Relaxed point defects in BeGeN2 (Pca21)

Each is one defect in a periodic cell, named by the atoms that it adds and removes. Nearby atoms may have rearranged, and its site needn't be the most stable one. Unless it was free, the lattice is the bulk crystal's, which may come from another functional.

One Be vacancy (Be31Ge32N64, net moment 2 μB), relaxed in r2SCAN:
127
Lattice="0 5.9768 -9.6975 0 0 -19.3949 -10.2651 -11.9535 9.6975" pbc="T T T"
N -2.985 2.225 -24.816
N -0.418 3.755 -24.816
N -4.646 -0.654 -22.46
Ge -2.904 2.105 -21.841
Ge -0.342 3.88 -21.804
N -8.133 -3.75 -19.969
N -5.565 -2.229 -19.962
N -3.056 -0.664 -20.036
N -0.489 0.601 -20.036
N -2.999 2.214 -19.962
N -0.481 3.626 -19.991
Be -4.654 -0.634 -19.366
Be -2.091 0.618 -19.37
N -9.777 -6.632 -17.61
N -4.645 -0.65 -17.613
N -2.079 0.652 -17.613
N -4.719 -3.751 -17.543
N -2.147 -2.226 -17.544
Ge -8.047 -3.875 -17.003
Ge -5.474 -2.097 -17.001
Ge -2.908 2.101 -17.001
Ge -0.356 3.852 -17.011
Be -3.043 -0.633 -16.943
Be -0.48 0.623 -16.94
N -8.185 -6.629 -15.188
N -5.615 -5.325 -15.191
N -3.053 -0.655 -15.193
N -0.485 0.649 -15.189
N -8.117 -3.751 -15.125
N -5.552 -2.226 -15.121
N -2.984 2.225 -15.12
N -0.421 3.745 -15.123
Ge -4.786 -3.877 -14.573
Ge -2.22 -2.098 -14.568
Be -9.79 -6.616 -14.516
Be -7.216 -5.343 -14.528
Be -4.651 -0.63 -14.516
Be -2.092 0.631 -14.526
N -9.781 -6.632 -12.759
N -7.203 -5.316 -12.782
N -4.648 -0.653 -12.765
N -2.092 0.648 -12.78
N -9.843 -9.727 -12.692
N -7.279 -8.202 -12.701
N -4.71 -3.753 -12.694
N -2.145 -2.22 -12.695
Ge -8.041 -3.88 -12.15
Be -8.175 -6.602 -12.137
Be -5.604 -5.342 -12.098
Ge -5.473 -2.102 -12.148
Be -3.045 -0.639 -12.094
Be -0.482 0.635 -12.12
Ge -2.91 2.095 -12.147
Ge -0.338 3.869 -12.142
N -7.999 -6.57 -10.428
N -0.609 0.782 -10.429
N -5.607 -5.322 -10.343
N -8.109 -3.758 -10.265
N -5.554 -2.225 -10.268
N -3.06 -0.663 -10.339
N -3.001 2.226 -10.269
N -0.404 3.748 -10.26
Ge -9.946 -9.886 -9.741
Ge -7.375 -8.087 -9.722
Be -7.196 -5.303 -9.652
Ge -4.784 -3.873 -9.725
Ge -2.209 -2.107 -9.737
Be -4.654 -0.637 -9.669
Be -2.113 0.618 -9.66
N -9.845 -9.732 -7.855
N -7.194 -5.313 -7.912
N -4.646 -0.651 -7.914
N -2.083 0.654 -7.911
N -7.288 -8.187 -7.845
N -4.71 -3.75 -7.843
N -2.147 -2.218 -7.849
N -9.749 -6.577 -7.684
Ge -8.042 -3.876 -7.294
Ge -5.475 -2.099 -7.301
Ge -2.916 2.104 -7.301
Ge -0.345 3.876 -7.301
Be -8.112 -6.605 -7.231
Be -5.597 -5.336 -7.241
Be -3.044 -0.633 -7.241
Be -0.501 0.678 -7.223
N -8.173 -6.626 -5.478
N -5.614 -5.322 -5.489
N -3.051 -0.654 -5.487
N -0.491 0.661 -5.473
N -8.117 -3.753 -5.418
N -5.549 -2.224 -5.421
Ge -9.919 -9.856 -4.881
Ge -7.35 -8.084 -4.871
Ge -4.785 -3.875 -4.873
Ge -2.22 -2.102 -4.872
Be -9.786 -6.609 -4.818
Be -7.211 -5.34 -4.812
Be -4.652 -0.633 -4.818
Be -2.095 0.632 -4.811
N -9.778 -6.637 -3.07
N -7.212 -5.324 -3.064
N -2.082 0.651 -3.062
N -9.837 -9.729 -3.006
N -7.277 -8.204 -2.993
N -4.714 -3.751 -2.994
N -2.142 -2.229 -2.992
Ge -8.047 -3.876 -2.455
Be -8.178 -6.609 -2.395
Be -5.612 -5.348 -2.394
Ge -5.48 -2.099 -2.449
Be -3.046 -0.633 -2.391
Be -0.482 0.616 -2.391
N -8.185 -6.63 -0.642
N -5.623 -5.329 -0.641
Ge -9.906 -9.881 -0.018
Ge -7.354 -8.075 -0.027
Be -9.792 -6.631 0.027
Be -7.221 -5.349 0.029
Ge -4.798 -3.878 -0.03
Ge -2.213 -2.108 -0.032
N -7.213 -5.321 1.781
N -9.848 -9.736 1.859
N -7.28 -8.201 1.854
Be -8.179 -6.608 2.454
Be -5.611 -5.345 2.454
Ge -9.919 -9.844 4.834
Ge -7.351 -8.077 4.816
